Relaxed structures from a DFT study of the C vacancy at the perfect 60° dislocation in C (Fd-3m)

They can include metastable forms and reference structures, such as a clean host or a free molecule. Learned potentials proposed many of the starting structures, and made any amorphous part.

The defect in the perfect supercell (C575, charge -2, net moment 2 μB), relaxed in r2SCAN:
575
Lattice="13.0796 -12.3316 0 13.0796 12.3316 0 0 0 10.0687" pbc="T T T"
C 13.084 -12.323 0.002
C 13.084 -10.786 0.002
C 14.535 -10.274 0.001
C 10.174 -8.736 0.001
C 14.536 -8.733 0
C 11.627 -8.221 0.001
C 15.988 -8.22 -0.001
C 7.266 -6.681 0.001
C 11.627 -6.68 0
C 15.991 -6.679 -0.001
C 8.72 -6.167 0.001
C 13.081 -6.166 0
C 8.72 -4.625 0.001
C 13.081 -4.625 0
C 5.813 -4.111 0.001
C 10.174 -4.111 0
C 14.535 -4.111 -0.001
C 5.813 -2.57 0.001
C 10.174 -2.57 0
C 14.535 -2.57 0
C 18.901 -2.575 0
C 23.268 -2.579 0.011
C 2.906 -2.056 0.002
C 7.267 -2.056 0
C 11.627 -2.056 0
C 15.989 -2.057 0
C 20.354 -2.068 0.004
C 2.906 -0.516 0.001
C 7.267 -0.515 0
C 11.627 -0.515 -0.001
C 15.988 -0.515 0
C 20.349 -0.523 0.002
C 24.717 -0.504 0.004
C 4.358 -0.003 0
C 8.72 -0.001 -0.001
C 13.08 0 0
C 17.441 -0.001 0.001
C 21.801 -0.005 0.003
C 4.358 1.536 -0.001
C 13.078 1.542 0
C 17.44 1.54 0.001
C 21.8 1.538 0.002
C 14.532 2.056 0
C 18.893 2.054 0.001
C 23.253 2.054 0.002
C 14.53 3.598 0.001
C 18.892 3.596 0.001
C 11.621 4.114 -0.001
C 15.985 4.111 0.001
C 20.346 4.11 0.001
C 11.614 5.66 0.001
C 15.984 5.652 0.001
C 13.074 6.168 0.002
C 17.438 6.165 0.001
C 13.078 7.71 0.004
C 17.439 7.707 0.001
C 14.532 8.221 0.003
C 10.26 8.28 0.028
C 14.532 9.762 0.003
C 11.635 10.297 0.006
C 9.424 5.668 1.225
C 6.554 6.169 1.248
C 10.884 6.18 1.247
C 10.895 7.728 1.247
C 12.355 -10.275 1.26
C 12.354 -8.734 1.26
C 16.715 -8.734 1.258
C 9.447 -8.222 1.26
C 13.808 -8.22 1.259
C 9.447 -6.681 1.259
C 13.808 -6.679 1.258
C 18.176 -6.676 1.254
C 6.54 -6.167 1.26
C 10.9 -6.166 1.259
C 15.262 -6.166 1.257
C 6.54 -4.625 1.259
C 10.9 -4.625 1.259
C 15.263 -4.624 1.257
C 19.651 -4.618 1.25
C 7.993 -4.111 1.259
C 12.354 -4.111 1.258
C 16.717 -4.112 1.257
C 21.049 -4.062 1.339
C 3.634 -2.57 1.26
C 7.994 -2.57 1.259
C 12.354 -2.57 1.258
C 16.716 -2.57 1.258
C 21.079 -2.578 1.267
C 5.087 -2.056 1.26
C 9.447 -2.056 1.258
C 13.807 -2.056 1.258
C 18.171 -2.058 1.258
C 22.531 -2.055 1.261
C 0.73 -0.512 1.261
C 5.087 -0.516 1.259
C 9.447 -0.515 1.258
C 13.807 -0.514 1.258
C 18.168 -0.516 1.259
C 22.529 -0.517 1.263
C 2.181 0.001 1.26
C 6.54 -0.002 1.258
C 10.9 -0.001 1.258
C 15.26 0 1.259
C 19.622 -0.002 1.26
C 23.982 0.003 1.261
C 2.182 1.542 1.259
C 6.539 1.539 1.257
C 10.899 1.541 1.257
C 15.259 1.542 1.259
C 19.62 1.54 1.26
C 23.981 1.542 1.261
C 3.634 2.055 1.258
C 7.992 2.054 1.257
C 12.352 2.057 1.258
C 16.713 2.055 1.259
C 21.073 2.054 1.26
C 7.991 3.595 1.254
C 12.349 3.6 1.257
C 16.712 3.597 1.259
C 21.073 3.595 1.26
C 5.089 4.11 1.256
C 9.447 4.11 1.26
C 13.803 4.112 1.259
C 18.166 4.11 1.26
C 13.802 5.654 1.259
C 18.165 5.652 1.26
C 15.257 6.166 1.26
C 15.26 7.708 1.261
C 12.363 8.222 1.274
C 16.713 8.22 1.26
C 12.357 9.767 1.263
C 13.808 10.278 1.263
C 13.081 -10.79 2.519
C 14.534 -10.276 2.518
C 10.174 -8.735 2.519
C 14.534 -8.735 2.517
C 11.627 -8.221 2.518
C 15.987 -8.221 2.516
C 7.266 -6.68 2.518
C 11.627 -6.68 2.518
C 15.989 -6.679 2.516
C 8.72 -6.167 2.518
C 13.081 -6.166 2.517
C 17.443 -6.165 2.514
C 8.72 -4.625 2.518
C 13.081 -4.625 2.517
C 17.441 -4.624 2.517
C 5.814 -4.111 2.518
C 10.174 -4.111 2.517
C 14.534 -4.111 2.516
C 18.893 -4.113 2.514
C 5.814 -2.57 2.518
C 10.174 -2.57 2.517
C 14.534 -2.57 2.517
C 18.896 -2.568 2.518
C 23.253 -2.568 2.519
C 2.908 -2.055 2.52
C 7.267 -2.056 2.517
C 11.627 -2.056 2.517
C 15.988 -2.056 2.517
C 20.348 -2.041 2.523
C 2.908 -0.514 2.519
C 7.267 -0.515 2.517
C 11.627 -0.515 2.517
C 15.987 -0.514 2.517
C 20.345 -0.508 2.524
C 24.707 -0.513 2.52
C 0.001 0.001 2.519
C 4.361 0 2.518
C 8.72 -0.001 2.517
C 13.08 0 2.517
C 17.441 -0.001 2.518
C 21.801 0.002 2.52
C 4.361 1.541 2.517
C 8.72 1.54 2.516
C 13.079 1.542 2.517
C 17.439 1.541 2.518
C 21.8 1.541 2.52
C 5.814 2.055 2.516
C 10.174 2.053 2.518
C 14.532 2.056 2.517
C 18.893 2.055 2.518
C 23.253 2.056 2.519
C 5.815 3.598 2.514
C 10.171 3.593 2.514
C 14.531 3.598 2.517
C 18.892 3.596 2.518
C 7.268 4.112 2.513
C 11.622 4.114 2.515
C 15.985 4.111 2.518
C 20.346 4.11 2.518
C 7.27 5.657 2.507
C 11.616 5.66 2.509
C 15.985 5.652 2.518
C 8.718 6.175 2.499
C 13.076 6.169 2.517
C 17.439 6.165 2.518
C 8.718 7.72 2.503
C 13.088 7.711 2.523
C 17.44 7.707 2.519
C 10.174 8.225 2.515
C 14.538 8.221 2.524
C 14.535 9.763 2.521
C 11.627 10.278 2.521
C 12.353 -10.276 3.777
C 12.354 -8.735 3.777
C 16.714 -8.735 3.775
C 9.447 -8.221 3.777
C 13.807 -8.221 3.776
C 9.447 -6.68 3.777
C 13.807 -6.68 3.775
C 18.169 -6.679 3.772
C 6.54 -6.166 3.777
C 10.9 -6.166 3.776
C 15.261 -6.166 3.774
C 6.541 -4.625 3.777
C 10.9 -4.625 3.776
C 15.259 -4.624 3.775
C 19.622 -4.624 3.773
C 7.994 -4.111 3.776
C 12.353 -4.111 3.775
C 16.712 -4.112 3.775
C 21.079 -4.111 3.782
C 3.635 -2.569 3.778
C 7.994 -2.57 3.776
C 12.354 -2.57 3.775
C 16.714 -2.569 3.776
C 21.074 -2.567 3.779
C 5.087 -2.056 3.777
C 9.447 -2.056 3.776
C 13.807 -2.056 3.775
C 18.168 -2.056 3.776
C 22.528 -2.055 3.779
C 0.727 -0.514 3.778
C 5.088 -0.514 3.776
C 9.447 -0.515 3.775
C 13.806 -0.514 3.775
C 18.167 -0.513 3.777
C 22.526 -0.514 3.779
C 2.18 0 3.777
C 6.54 -0.001 3.775
C 10.901 -0.002 3.776
C 15.26 0 3.776
C 19.619 0.005 3.78
C 23.98 0 3.779
C 2.181 1.541 3.776
C 6.541 1.541 3.774
C 10.899 1.539 3.775
C 15.259 1.542 3.776
C 19.618 1.544 3.779
C 23.98 1.541 3.778
C 3.634 2.055 3.775
C 7.994 2.056 3.773
C 12.352 2.056 3.775
C 16.712 2.056 3.776
C 21.073 2.056 3.778
C 7.993 3.598 3.771
C 12.35 3.599 3.774
C 16.712 3.597 3.777
C 21.073 3.596 3.777
C 5.088 4.111 3.773
C 9.446 4.112 3.771
C 13.804 4.112 3.776
C 18.165 4.111 3.777
C 9.442 5.657 3.764
C 13.803 5.653 3.776
C 18.166 5.652 3.777
C 6.543 6.166 3.77
C 10.896 6.17 3.772
C 15.258 6.166 3.777
C 10.897 7.712 3.775
C 15.263 7.708 3.779
C 12.354 8.222 3.779
C 16.715 8.22 3.779
C 12.353 9.763 3.779
C 13.807 10.276 3.779
C 13.08 -10.791 5.036
C 14.533 -10.277 5.035
C 10.173 -8.735 5.036
C 14.534 -8.735 5.034
C 11.626 -8.221 5.035
C 15.987 -8.222 5.033
C 7.266 -6.68 5.036
C 11.627 -6.68 5.035
C 15.987 -6.68 5.033
C 8.72 -6.166 5.035
C 13.08 -6.166 5.034
C 17.441 -6.166 5.032
C 8.72 -4.625 5.035
C 13.079 -4.625 5.034
C 17.439 -4.625 5.032
C 5.814 -4.111 5.035
C 10.174 -4.112 5.034
C 14.531 -4.111 5.033
C 18.894 -4.113 5.032
C 5.814 -2.57 5.035
C 10.174 -2.571 5.034
C 14.533 -2.569 5.034
C 18.894 -2.57 5.035
C 23.252 -2.569 5.039
C 2.907 -2.056 5.036
C 7.267 -2.056 5.034
C 11.627 -2.057 5.034
C 15.986 -2.056 5.034
C 20.348 -2.055 5.037
C 2.907 -0.514 5.035
C 7.267 -0.515 5.034
C 11.627 -0.516 5.033
C 15.986 -0.514 5.035
C 20.346 -0.513 5.037
C 24.706 -0.514 5.038
C 0 0 5.037
C 4.36 0 5.035
C 8.72 -0.001 5.033
C 13.08 0 5.034
C 17.44 0 5.035
C 21.8 -0.001 5.038
C 4.361 1.541 5.034
C 8.72 1.541 5.032
C 13.079 1.542 5.034
C 17.439 1.542 5.035
C 21.799 1.541 5.037
C 5.814 2.055 5.033
C 10.173 2.055 5.032
C 14.532 2.056 5.035
C 18.892 2.057 5.036
C 23.253 2.055 5.037
C 5.814 3.597 5.032
C 10.171 3.598 5.031
C 14.531 3.598 5.035
C 18.892 3.598 5.036
C 7.267 4.111 5.031
C 11.624 4.113 5.034
C 15.985 4.111 5.035
C 20.346 4.11 5.036
C 7.267 5.653 5.03
C 11.621 5.655 5.035
C 15.985 5.652 5.036
C 8.72 6.166 5.03
C 13.076 6.167 5.036
C 17.439 6.165 5.036
C 8.717 7.709 5.035
C 13.077 7.709 5.038
C 17.441 7.707 5.036
C 10.173 8.221 5.04
C 14.533 8.221 5.038
C 14.533 9.763 5.037
C 11.626 10.275 5.039
C 12.353 -10.277 6.294
C 12.353 -8.736 6.294
C 16.713 -8.736 6.292
C 9.447 -8.222 6.294
C 13.806 -8.222 6.293
C 9.447 -6.68 6.294
C 13.807 -6.68 6.292
C 18.167 -6.68 6.29
C 6.54 -6.166 6.294
C 10.9 -6.166 6.293
C 15.259 -6.167 6.292
C 6.541 -4.625 6.294
C 10.9 -4.625 6.293
C 15.258 -4.625 6.29
C 19.618 -4.626 6.291
C 7.994 -4.112 6.293
C 12.353 -4.111 6.293
C 16.709 -4.112 6.29
C 21.076 -4.116 6.288
C 3.634 -2.57 6.294
C 7.994 -2.57 6.293
C 12.354 -2.57 6.293
C 16.713 -2.57 6.292
C 21.073 -2.572 6.297
C 5.087 -2.056 6.293
C 9.447 -2.056 6.292
C 13.807 -2.056 6.293
C 18.167 -2.057 6.294
C 22.526 -2.058 6.299
C 0.727 -0.514 6.295
C 5.087 -0.515 6.293
C 9.447 -0.516 6.292
C 13.807 -0.514 6.293
C 18.166 -0.514 6.294
C 22.526 -0.516 6.297
C 2.18 -0.001 6.294
C 6.54 -0.001 6.292
C 10.901 -0.002 6.291
C 15.26 0 6.293
C 19.62 0.001 6.295
C 23.979 -0.001 6.296
C 2.18 1.541 6.293
C 6.54 1.54 6.292
C 10.9 1.537 6.29
C 15.259 1.542 6.294
C 19.619 1.542 6.294
C 23.979 1.54 6.295
C 3.633 2.054 6.293
C 7.993 2.054 6.291
C 12.352 2.056 6.292
C 16.712 2.055 6.294
C 21.073 2.055 6.295
C 7.992 3.596 6.29
C 12.35 3.599 6.294
C 16.712 3.597 6.294
C 21.073 3.596 6.295
C 5.087 4.109 6.291
C 9.446 4.109 6.29
C 13.804 4.112 6.294
C 18.165 4.111 6.295
C 9.441 5.652 6.294
C 13.802 5.654 6.295
C 18.165 5.652 6.295
C 6.54 6.164 6.29
C 10.895 6.168 6.297
C 15.257 6.166 6.295
C 10.893 7.709 6.305
C 15.261 7.708 6.295
C 12.35 8.221 6.299
C 16.714 8.22 6.294
C 12.351 9.762 6.298
C 13.806 10.276 6.296
C 15.987 -6.681 7.55
C 17.439 -6.168 7.549
C 17.434 -4.625 7.545
C 18.881 -4.117 7.547
C 8.72 -0.002 7.55
C 8.72 1.538 7.549
C 10.175 2.05 7.546
C 5.813 3.595 7.549
C 10.172 3.587 7.547
C 7.266 4.109 7.549
C 13.08 -10.791 7.553
C 14.533 -10.277 7.552
C 10.173 -8.736 7.553
C 14.533 -8.735 7.551
C 11.627 -8.221 7.552
C 15.986 -8.222 7.551
C 7.266 -6.68 7.553
C 11.627 -6.68 7.552
C 8.72 -6.167 7.552
C 13.08 -6.166 7.551
C 8.72 -4.625 7.552
C 13.081 -4.625 7.551
C 5.813 -4.111 7.552
C 10.174 -4.111 7.552
C 14.534 -4.111 7.551
C 5.814 -2.57 7.552
C 10.174 -2.57 7.551
C 14.534 -2.57 7.551
C 18.894 -2.572 7.552
C 23.249 -2.574 7.562
C 2.907 -2.056 7.553
C 7.267 -2.057 7.551
C 11.627 -2.056 7.551
C 15.988 -2.056 7.552
C 20.348 -2.054 7.555
C 2.907 -0.514 7.552
C 7.267 -0.516 7.551
C 11.627 -0.515 7.551
C 15.987 -0.515 7.552
C 20.346 -0.515 7.552
C 24.705 -0.516 7.555
C 0 -0.001 7.554
C 4.36 -0.001 7.551
C 13.08 0 7.551
C 17.441 -0.001 7.553
C 21.8 -0.003 7.556
C 4.36 1.54 7.551
C 13.079 1.542 7.551
C 17.439 1.541 7.553
C 21.8 1.539 7.554
C 5.813 2.054 7.55
C 14.532 2.056 7.552
C 18.893 2.055 7.553
C 23.253 2.054 7.554
C 14.531 3.598 7.553
C 18.892 3.596 7.553
C 11.622 4.113 7.553
C 15.985 4.111 7.553
C 20.346 4.11 7.553
C 7.266 5.651 7.551
C 11.615 5.659 7.561
C 15.984 5.652 7.553
C 8.717 6.163 7.554
C 13.074 6.168 7.555
C 17.438 6.166 7.553
C 8.707 7.705 7.567
C 13.081 7.71 7.556
C 17.44 7.707 7.553
C 10.163 8.219 7.571
C 14.534 8.221 7.552
C 14.534 9.763 7.554
C 11.624 10.274 7.557
C 21.019 -4.104 8.731
C 12.354 -10.276 8.812
C 12.354 -8.735 8.811
C 16.714 -8.736 8.809
C 9.447 -8.222 8.811
C 13.807 -8.221 8.81
C 9.447 -6.681 8.811
C 13.808 -6.68 8.81
C 18.17 -6.681 8.807
C 6.54 -6.167 8.811
C 10.9 -6.166 8.811
C 15.261 -6.166 8.809
C 6.54 -4.625 8.811
C 10.9 -4.625 8.81
C 15.262 -4.625 8.81
C 19.63 -4.627 8.803
C 7.993 -4.111 8.811
C 12.354 -4.111 8.81
C 16.716 -4.112 8.809
C 3.633 -2.57 8.811
C 7.994 -2.57 8.81
C 12.354 -2.57 8.81
C 16.716 -2.571 8.81
C 21.077 -2.601 8.819
C 5.086 -2.057 8.811
C 9.447 -2.056 8.81
C 13.807 -2.056 8.81
C 18.17 -2.058 8.811
C 22.528 -2.069 8.822
C 0.728 -0.513 8.812
C 5.086 -0.516 8.81
C 9.447 -0.515 8.809
C 13.807 -0.514 8.81
C 18.168 -0.516 8.811
C 22.526 -0.524 8.815
C 2.18 0 8.811
C 6.539 -0.002 8.809
C 10.9 -0.001 8.809
C 15.26 0 8.81
C 19.622 -0.003 8.813
C 23.98 -0.001 8.814
C 2.181 1.541 8.81
C 6.539 1.537 8.809
C 10.899 1.54 8.809
C 15.259 1.542 8.811
C 19.62 1.539 8.812
C 23.98 1.54 8.812
C 3.633 2.054 8.809
C 7.992 2.052 8.807
C 12.352 2.056 8.81
C 16.713 2.055 8.811
C 21.073 2.053 8.812
C 7.991 3.591 8.806
C 12.349 3.599 8.811
C 16.712 3.597 8.811
C 21.073 3.595 8.812
C 5.085 4.107 8.808
C 9.449 4.1 8.796
C 13.803 4.112 8.811
C 18.166 4.11 8.811
C 9.425 5.649 8.823
C 13.802 5.654 8.813
C 18.165 5.652 8.811
C 6.541 6.161 8.808
C 10.88 6.176 8.822
C 15.257 6.166 8.812
C 10.876 7.722 8.845
C 15.259 7.708 8.812
C 12.353 8.221 8.81
C 16.712 8.22 8.812
C 12.353 9.765 8.815
C 13.806 10.277 8.812
C 8.693 6.064 10.041
C 17.445 -6.166 10.066
C 17.45 -4.624 10.068
C 18.908 -4.114 10.066
C 8.719 1.541 10.067
C 5.807 2.048 10.067
C 10.173 2.055 10.067
C 5.808 3.583 10.066
C 10.17 3.597 10.065
C 7.249 4.095 10.064
C 7.282 5.64 10.058
